Crystal record: Sr2BiSbO2S3 (Cm)

This crystal was modelled from Sr2Sb2O2S3 (C2/m; itself a constructed crystal) by replacing 50% of the Sb by Bi in an ordered pattern.

How was it computed?
HSE06: hybrid DFT (VASP), gave the structure
r2SCAN: meta-GGA DFT (VASP), relaxed for itself
MACE-MPA-0: machine-learned potential, relaxed for itself

Computing times, on virtual CPUs of a shared AMD EPYC server
Method | k-points | One run
HSE06 (VASP) | 3×3×3 | 6.2 min on 16 CPUs
r2SCAN (VASP) | 7×7×7 | 4 min on 8 CPUs
MACE-MPA-0 | n/a | under 1 s on 1 CPU
One run is the wall time to compute the 9-atom cell from scratch, at fixed geometry with those k-points, plus any analysis of its bands, orbitals and charges, which differs between methods. Semilocal runs correct the energies, forces and stresses of HSE06 (VASP) for a coarse k-mesh, and a single run's time leaves them out.

Spin-orbit coupling is left out of the properties listed below, though the crystal holds Bi and Sb. The formation energy's elemental references include the S8 molecule. The HSE06 k-mesh is coarse, which can put its gap about 0.1 eV off.

Where are the atoms?
The crystal is monoclinic (Cm). Its primitive cell in POSCAR format:
Sr2BiSbO2S3
1.0
0 -3.9317 0
-6.5448 1.9658 -0.0265
-1.0867 1.9658 -7.8506
O S Sr Bi Sb
2 3 2 1 1
Direct
0.6841 0.0223 0.3459
0.3121 0.9679 0.6564
0.9983 0.0029 0.9937
0.6387 0.5598 0.7176
0.3722 0.4426 0.3017
0.9017 0.1962 0.6071
0.0931 0.8009 0.3852
0.6919 0.2481 0.1357
0.308 0.7592 0.8567

What does the calculation predict?
Property | HSE06 | r2SCAN | MACE-MPA-0
Band gap (eV) | 1.88 | 1.53 | n/a
Formation energy (eV/atom) | −1.584 | −1.728 | −1.607
Volume per atom (Å³) | 22.43 | 22.45 | 22.96
Harmonic-mean electron mass (m_e) | n/a | 0.401 | n/a
Harmonic-mean hole mass (m_e) | n/a | 0.55 | n/a

In HSE06 the gap is indirect.

What is known of its stability?
At 0 K, MACE-MPA-0 finds it unstable, with imaginary vibration at the zone centre (down to 33i cm⁻¹).